Relaxed surfaces of HfMnCo4 (F-43m)

Miller indices refer to the conventional cell with roughly a = 6.7 Å. A slab's termination, or an adsorbate's site, needn't be the most stable one. Unless it was free, the lattice is the bulk crystal's, which may come from another functional.

A (111) slab (12 Co, 3 Hf and 3 Mn atoms, net moment 29.8 μB), relaxed in r2SCAN with the first 6 atoms held:
18
Lattice="4.7753 0 0 -2.3877 4.1355 0 0 0 25.2362" pbc="T T F"
Mn 0 0 11.399
Co 2.388 1.379 11.883
Hf 0 2.757 12.374
Co 1.191 0.687 13.837
Co 3.585 0.687 13.837
Co 2.388 2.761 13.837
Mn 2.388 1.379 7.597
Co 0 2.757 7.983
Hf 0 0 8.524
Co 2.388 0.001 9.929
Co 1.195 2.067 9.929
Co 3.58 2.067 9.929
Mn 0 2.757 15.288
Co 0 0 15.752
Hf 2.388 1.379 16.307
Co 0 1.397 17.674
Co -1.178 3.437 17.674
Co 1.178 3.437 17.674

A (111) slab (12 Co, 3 Hf and 3 Mn atoms, net moment 29.4 μB), relaxed in r2SCAN with the first 6 atoms held:
18
Lattice="4.7753 0 0 -2.3877 4.1355 0 0 0 25.2337" pbc="T T F"
Co 2.388 0.004 11.399
Co 1.197 2.066 11.399
Co 3.578 2.066 11.399
Mn 0 0 12.86
Co 2.388 1.379 13.344
Hf 0 2.757 13.835
Co 0 1.369 7.577
Co -1.202 3.451 7.577
Co 1.202 3.451 7.577
Mn 2.388 1.379 8.858
Co 0 2.757 9.462
Hf 0 0 9.941
Co 1.187 0.686 15.3
Co 3.588 0.686 15.3
Co 2.388 2.765 15.3
Mn 0 2.757 16.721
Co 0 0 17.227
Hf 2.388 1.379 17.571

A (311) slab (24 Co, 6 Hf and 6 Mn atoms, net moment 58.5 μB), relaxed in r2SCAN with the first 12 atoms held:
36
Lattice="4.7753 0 0 -2.3877 7.919 0 0 0 26.4543" pbc="T T F"
Co 2.388 0.724 11.572
Hf 0 4.319 12.337
Co 2.388 2.878 12.588
Co -1.197 6.838 12.593
Co 1.197 6.838 12.593
Mn 0 1.44 12.846
Co 2.388 5.043 13.609
Hf 2.388 0.72 14.373
Co 1.191 3.239 14.629
Co 3.585 3.239 14.629
Co 2.388 7.197 14.624
Mn 0 5.759 14.882
Co 2.388 7.9 7.666
Hf 2.388 3.574 8.334
Co 0 2.073 8.489
Co -1.217 6.09 8.59
Co 1.217 6.09 8.59
Mn 2.388 0.668 8.775
Co 0 4.264 9.446
Hf 2.388 7.906 10.332
Co 1.197 2.523 10.539
Co 3.578 2.523 10.539
Co 0 6.455 10.584
Mn 2.388 5.032 10.794
Co 0 1.448 15.658
Hf 2.388 5.039 16.381
Co 0 3.61 16.665
Co -1.184 7.573 16.697
Co 1.184 7.573 16.697
Mn 2.388 2.183 16.908
Co 0 5.825 17.741
Hf 0 1.504 18.366
Co 2.388 0.254 18.646
Co 1.255 3.988 18.585
Co 3.52 3.988 18.585
Mn 2.388 6.51 18.846

A (110) slab (20 Co, 5 Hf and 5 Mn atoms, net moment 49.1 μB), relaxed in r2SCAN with the first 12 atoms held:
30
Lattice="4.7753 0 0 0 6.7533 0 0 0 25.7475" pbc="T T F"
Hf 0 0 11.085
Mn 2.388 1.688 11.085
Co 1.191 4.219 11.085
Co 3.585 4.219 11.085
Co 0 2.535 12.275
Co 2.388 5.911 12.281
Co 1.197 0.842 13.472
Co 3.578 0.842 13.472
Hf 2.388 3.377 13.472
Mn 0 5.065 13.472
Co 0 2.535 14.669
Co 2.388 5.911 14.663
Co 0 2.485 7.604
Co 2.388 5.883 7.567
Co 1.196 0.815 8.674
Co 3.58 0.815 8.674
Mn 0 5.107 8.677
Hf 2.388 3.359 8.757
Co 0 2.562 9.871
Co 2.388 5.868 9.855
Hf 0 0.025 15.826
Mn 2.388 1.682 15.859
Co 1.192 4.218 15.862
Co 3.583 4.218 15.862
Co 0 2.613 17.159
Co 2.388 5.851 17.191
Co 1.166 0.821 18.086
Co 3.61 0.821 18.086
Hf 2.388 3.328 18.144
Mn 0 5.131 18.131

A (100) slab (32 Co, 8 Hf and 8 Mn atoms, net moment 78.2 μB), relaxed in r2SCAN:
48
Lattice="6.7533 0 0 0 6.7533 0 0 0 28.5066" pbc="T T F"
Mn 5.065 1.688 7.61
Co 2.584 0.963 8.333
Co 0.793 2.413 8.333
Co 5.79 4.17 8.333
Co 4.34 5.96 8.333
Hf 3.323 3.43 9.173
Hf 0.053 6.7 9.173
Co 4.222 0.845 10.009
Co 5.908 2.532 10.009
Co 0.837 4.213 9.96
Co 2.54 5.917 9.96
Mn 1.688 1.688 10.869
Mn 5.065 5.065 10.869
Co 5.922 0.832 11.701
Co 4.208 2.545 11.701
Co 2.525 4.228 11.699
Co 0.852 5.901 11.699
Hf 3.38 0.003 12.578
Hf 6.75 3.373 12.578
Co 0.842 0.843 13.401
Co 2.534 2.533 13.401
Co 4.22 4.219 13.401
Co 5.91 5.911 13.401
Mn 5.065 1.688 14.256
Mn 1.688 5.065 14.251
Co 2.533 0.842 15.106
Co 0.843 2.534 15.106
Co 5.911 4.22 15.106
Co 4.219 5.91 15.106
Hf 3.373 3.38 15.929
Hf 0.003 6.75 15.929
Co 4.228 0.852 16.807
Co 5.901 2.525 16.807
Co 0.832 4.208 16.805
Co 2.545 5.922 16.805
Mn 1.688 1.688 17.638
Mn 5.065 5.065 17.638
Co 5.917 0.837 18.547
Co 4.213 2.54 18.547
Co 2.532 4.222 18.497
Co 0.845 5.908 18.497
Hf 3.43 0.053 19.334
Hf 6.7 3.323 19.334
Co 0.963 0.793 20.174
Co 2.413 2.584 20.174
Co 4.17 4.34 20.174
Co 5.96 5.79 20.174
Mn 1.688 5.065 20.897

A (331) slab (28 Co, 7 Hf and 7 Mn atoms, net moment 69.4 μB), relaxed in r2SCAN with the first 16 atoms held:
42
Lattice="4.7753 0 0 2.3877 10.4075 0 0 0 25.654" pbc="T T F"
Co 2.388 0.001 11.176
Co 3.585 5.202 11.18
Co 5.966 5.202 11.18
Mn 2.388 2.739 11.761
Co 2.388 7.124 11.957
Hf 4.775 1.096 12.148
Co 4.775 3.836 12.725
Co 3.578 9.036 12.729
Co 5.972 9.036 12.729
Mn 4.775 6.573 13.31
Co 2.388 0.551 13.506
Hf 2.388 4.93 13.697
Co 1.197 2.463 14.279
Co 3.578 2.463 14.279
Co 2.388 7.67 14.275
Mn 0 0 14.859
Hf 2.388 10.389 7.7
Co 4.775 2.787 8.122
Co 3.629 7.954 8.23
Co 5.921 7.954 8.23
Mn 4.775 5.508 8.725
Co 4.775 9.889 8.825
Hf 2.388 3.822 9.073
Co 2.388 6.507 9.528
Co 1.212 1.39 9.589
Co 3.563 1.39 9.589
Mn 2.388 9.327 10.244
Co 4.775 3.305 10.378
Hf 4.775 7.674 10.625
Co 4.775 4.356 15.095
Hf 4.775 8.747 15.234
Co 2.388 1.146 15.833
Co 3.568 6.265 15.911
Co 5.982 6.265 15.911
Mn 2.388 3.862 16.426
Hf 4.775 2.164 16.735
Co 2.388 8.165 16.666
Co 3.572 10.041 17.339
Co 5.978 10.041 17.339
Co 4.775 4.883 17.357
Mn 4.775 7.71 17.834
Co 2.388 1.524 18.033

A (211) slab (32 Co, 8 Hf and 8 Mn atoms, net moment 78.6 μB), relaxed in r2SCAN with the first 18 atoms held:
48
Lattice="4.7753 0 0 0 11.6971 0 0 0 25.3441" pbc="T T F"
Co 1.191 10.234 10.952
Co 3.585 10.234 10.952
Mn 0 0.975 11.639
Co 2.388 2.436 11.636
Hf 0 3.899 11.639
Co 0 8.289 11.639
Co 1.197 6.335 12.33
Co 3.578 6.335 12.33
Hf 2.388 0 13.018
Co 2.388 4.39 13.018
Mn 2.388 8.773 13.018
Co 0 10.234 13.014
Co 1.191 2.436 13.709
Co 3.585 2.436 13.709
Co 0 0.491 14.396
Mn 0 4.874 14.396
Co 2.388 6.335 14.393
Hf 0 7.798 14.396
Co 0 2.387 7.549
Mn 2.388 1.046 7.648
Hf 2.388 4.013 7.628
Co 2.388 8.33 7.594
Co 1.174 6.425 8.197
Co 3.601 6.425 8.197
Co 0 4.427 8.814
Co 2.388 10.206 8.832
Mn 0 8.705 8.874
Hf 0 11.633 8.927
Co 1.192 2.445 9.566
Co 3.583 2.445 9.566
Co 2.388 0.478 10.262
Mn 2.388 4.876 10.283
Co 0 6.323 10.291
Hf 2.388 7.807 10.279
Co 1.204 10.244 15.119
Co 3.571 10.244 15.119
Mn 2.388 1.01 15.745
Co 0 2.495 15.748
Hf 2.388 3.941 15.798
Co 2.388 8.347 15.872
Co 1.154 6.421 16.415
Co 3.622 6.421 16.415
Hf 0 0.091 17.066
Co 0 4.447 17.137
Mn 0 8.85 17.065
Co 2.388 10.5 17.144
Co 1.239 2.43 17.683
Co 3.536 2.43 17.683

A (210) slab (56 Co, 14 Hf and 14 Mn atoms, net moment 137.8 μB), relaxed in r2SCAN:
84
Lattice="6.7533 0 0 0 15.1009 0 0 0 25.5706" pbc="T T F"
Hf 6.555 0.165 7.765
Co 6.023 6.35 7.913
Co 4.194 10.321 7.878
Co 2.401 14.225 7.965
Co 0.928 2.594 8.086
Mn 1.703 5.32 8.357
Mn 4.937 12.926 8.354
Co 4.081 0.386 8.727
Co 5.979 4.219 8.701
Co 0.764 7.901 8.678
Co 2.517 11.832 8.684
Hf 0.005 10.623 8.997
Hf 3.489 3.046 9.086
Co 2.504 9.454 9.249
Co 4.206 5.688 9.317
Co 0.797 13.274 9.253
Co 5.921 1.967 9.45
Mn 4.979 8.291 9.589
Mn 1.698 0.833 9.812
Co 2.578 7.174 10.04
Co 4.245 10.93 10.047
Co 0.933 3.434 10.216
Co 5.914 14.773 10.217
Hf 6.74 6.091 10.527
Hf 3.337 13.641 10.572
Co 0.849 8.698 10.834
Co 5.922 12.495 10.835
Co 2.581 4.95 10.918
Co 4.266 1.183 10.968
Mn 1.716 11.309 11.175
Mn 5.105 3.813 11.342
Co 4.232 6.438 11.642
Co 5.919 10.182 11.561
Co 0.85 13.99 11.647
Co 2.583 2.672 11.721
Hf 3.391 9.035 11.954
Hf 0.037 1.541 12.141
Co 4.244 11.681 12.335
Co 2.538 0.405 12.432
Co 5.909 7.93 12.375
Co 0.859 4.189 12.471
Mn 1.702 6.795 12.785
Mn 5.09 14.346 12.785
Co 0.859 9.402 13.1
Co 2.538 13.186 13.138
Co 4.244 1.91 13.236
Co 5.909 5.66 13.196
Hf 0.037 12.05 13.43
Hf 3.391 4.556 13.616
Co 4.232 7.153 13.929
Co 2.583 10.919 13.85
Co 0.85 14.702 13.923
Co 5.919 3.409 14.01
Mn 5.105 9.778 14.229
Mn 1.716 2.282 14.395
Co 4.266 12.408 14.602
Co 5.922 1.096 14.736
Co 0.849 4.893 14.737
Co 2.581 8.641 14.653
Hf 6.74 7.499 15.043
Hf 3.337 15.051 14.999
Co 0.933 10.157 15.354
Co 5.914 13.919 15.353
Co 4.245 2.661 15.524
Co 2.578 6.416 15.531
Mn 1.698 12.758 15.758
Mn 4.979 5.299 15.982
Co 5.921 11.624 16.121
Co 0.797 0.317 16.317
Co 2.504 4.136 16.321
Co 4.206 7.903 16.253
Hf 3.489 10.544 16.485
Hf 0.005 2.968 16.573
Co 4.081 13.205 16.843
Co 2.517 1.759 16.886
Co 0.764 5.689 16.893
Co 5.979 9.372 16.87
Mn 4.937 0.665 17.217
Mn 1.703 8.27 17.214
Co 0.928 10.997 17.485
Co 2.401 14.467 17.606
Co 4.194 3.269 17.692
Co 6.023 7.24 17.658
Hf 6.555 13.425 17.806
